Relaxed structures: Si0.71875Ge0.28125/Si on Si0.5Ge0.5(001)

Each layer is strained to the substrate's lattice, and an alloy is one quasirandom cell.

A superlattice of the two layers (Ge11Si85), relaxed in r2SCAN:
96
Lattice="7.8362 0 0 0 7.8362 0 0 0 32.3772" pbc="T T T"
Si 0.005 0.006 0.694
Ge 3.913 0.006 0.693
Si 0 3.912 0.679
Si 3.918 3.913 0.679
Si 5.902 0.027 2.043
Si 1.957 3.916 2.018
Si 5.879 3.892 2.014
Si 1.934 0.002 2.068
Si 1.955 1.978 3.383
Si 5.882 1.966 3.393
Si 1.953 5.858 3.378
Ge 5.884 5.871 3.389
Si 0.007 1.989 4.731
Si 3.912 1.985 4.723
Si 0.031 5.847 4.75
Si 3.888 5.851 4.732
Ge 0.041 0.003 6.1
Si 3.93 3.921 6.088
Si 7.825 3.915 6.098
Ge 3.877 7.833 6.088
Si 5.877 3.924 7.431
Ge 1.961 3.919 7.482
Si 1.965 7.835 7.533
Ge 5.873 7.83 7.482
Si 1.981 1.947 8.857
Ge 5.854 1.999 8.855
Ge 5.88 5.836 8.88
Si 1.957 5.889 8.881
Ge 0.032 1.965 10.25
Si 3.888 1.99 10.228
Si 3.892 5.847 10.234
Si 0.027 5.87 10.255
Ge 3.911 0.003 11.587
Si 0.018 3.94 11.619
Si 3.898 3.916 11.596
Si 0.006 7.814 11.609
Si 5.898 0.019 12.943
Si 5.873 3.898 12.918
Si 1.962 3.922 12.968
Si 1.938 7.832 12.973
Si 1.954 1.959 14.301
Si 5.882 1.964 14.287
Si 1.96 5.876 14.313
Ge 5.875 5.872 14.3
Si 3.92 1.958 15.632
Si 7.834 1.964 15.642
Si 0.022 5.872 15.666
Si 3.895 5.878 15.668
Si 0.001 0.005 16.986
Si 3.916 0.007 16.988
Si 0.003 3.913 16.994
Si 3.915 3.911 16.986
Si 1.958 0.007 18.329
Si 5.877 0.001 18.324
Si 1.96 3.911 18.332
Si 5.875 3.917 18.326
Si 1.959 1.958 19.675
Si 5.877 1.959 19.666
Si 1.96 5.878 19.662
Si 5.876 5.877 19.663
Si 3.92 1.958 21.007
Si 7.834 1.959 21.007
Si 0 5.877 21.002
Si 3.918 5.878 21.003
Si -0.001 3.919 22.343
Si 3.918 3.919 22.343
Si -0.001 7.835 22.343
Si 3.919 7.835 22.343
Si 1.96 0 23.681
Si 5.876 -0.001 23.682
Si 1.959 3.918 23.682
Si 5.877 3.919 23.682
Si 1.96 1.959 25.02
Si 5.876 1.959 25.02
Si 1.96 5.878 25.02
Si 5.876 5.878 25.02
Si 0 1.958 26.358
Si 3.918 1.959 26.361
Si -0.001 5.879 26.357
Si 3.919 5.877 26.36
Si -0.001 3.919 27.691
Si 3.919 3.919 27.701
Si 0 7.835 27.699
Si 3.918 7.835 27.7
Si 5.877 -0.001 29.039
Si 1.953 3.921 29.032
Si 5.883 3.919 29.035
Si 1.959 7.834 29.038
Si 1.955 1.962 30.367
Si 5.881 1.961 30.375
Si 1.955 5.874 30.38
Si 5.881 5.876 30.378
Si 0.005 1.957 31.717
Si 3.914 1.982 31.696
Si 3.919 5.855 31.707
Si 7.835 5.879 31.728
